Relaxed surfaces of GaLi5S4 (P-42m)

Miller indices refer to the conventional cell with roughly a = 5.7 Å, c = 5.8 Å. A slab's termination, or an adsorbate's site, needn't be the most stable one. Unless it was free, the lattice is the bulk crystal's, which may come from another functional.

A (100) slab (6 Ga, 30 Li and 24 S atoms), relaxed in r2SCAN:
60
Lattice="5.6294 0 0 0 11.0409 0 0 0 30.6213" pbc="T T F"
Li 2.835 5.518 7.187
Li 0.869 9.139 7.927
S 1.266 1.085 8.445
S 4.356 4.337 8.425
S 1.435 6.845 8.447
S 4.324 9.665 8.503
Li 2.791 2.68 9.459
Li 5.623 2.698 9.527
Li 2.995 8.223 9.744
Li 2.84 10.995 9.662
Li 2.856 5.503 9.836
Ga 0.007 5.672 9.776
Ga 5.615 10.92 9.86
S 1.354 4.129 11.01
S 4.234 1.389 11.069
S 1.462 9.621 11.128
S 4.262 6.816 11.207
Li 2.797 2.737 12.477
Li 2.828 11.028 12.509
Li 5.611 2.752 12.627
Li 2.78 5.47 12.568
Li 0.036 8.282 12.577
Li 2.831 8.264 12.557
S 1.387 1.303 13.971
S 4.228 4.177 14.005
S 1.379 6.805 13.996
S 4.266 9.717 13.974
Li 2.797 2.739 15.309
Li 2.806 5.503 15.336
Ga 5.619 5.504 15.318
Li 2.833 8.259 15.312
Ga 0.011 11.024 15.303
Li 2.824 11.023 15.286
S 4.251 1.284 16.625
S 1.363 4.196 16.647
S 1.401 9.697 16.617
S 4.242 6.823 16.65
Li 5.593 2.761 18.044
Li 0.019 8.273 17.994
Li 2.798 2.743 18.065
Li 2.801 5.508 18.112
Li 2.832 8.258 18.145
Li 2.85 10.991 18.053
S 1.368 1.296 19.415
S 4.167 4.101 19.493
S 1.396 6.91 19.553
S 4.276 9.649 19.612
Ga 5.623 0.151 20.845
Ga 0.015 5.399 20.762
Li 2.774 11.024 20.785
Li 2.635 2.703 20.878
Li 2.79 5.474 20.959
Li 0.006 8.218 21.094
Li 2.839 8.201 21.162
S 1.305 4.145 22.118
S 4.194 1.324 22.174
S 4.363 6.605 22.177
S 1.273 9.858 22.197
Li 4.761 3.618 22.694
Li 2.794 11.039 23.435

A (100) slab (3 Ga, 15 Li and 12 S atoms), relaxed in r2SCAN with the first 10 atoms held:
30
Lattice="5.5204 0 0 0 5.6294 0 0 0 29.183" pbc="T T F"
Li 2.76 0 12.55
Li 0 2.815 12.55
Li 2.76 2.815 12.55
S 4.199 1.381 13.989
S 1.322 4.249 13.989
Ga 0 0 15.311
Li 0 2.815 15.311
Li 2.76 2.815 15.311
S 1.322 1.381 16.633
S 4.199 4.249 16.633
Li 0 2.815 6.896
Li 2.76 2.815 6.909
S 4.194 1.424 8.085
S 1.327 4.205 8.085
Li 2.76 0 9.398
Li 2.76 2.815 9.539
Li 0 2.815 9.612
Ga 0 0 9.713
S 1.472 1.459 10.949
S 4.048 4.17 10.949
Li 0 2.815 18.115
Li 2.76 0 18.191
Li 2.76 2.815 18.194
S 4.173 1.458 19.502
S 1.348 4.171 19.502
Ga 0 0 20.748
Li 0 2.815 21.028
Li 2.76 2.815 21.097
S 1.394 1.12 22.09
S 4.127 4.509 22.09
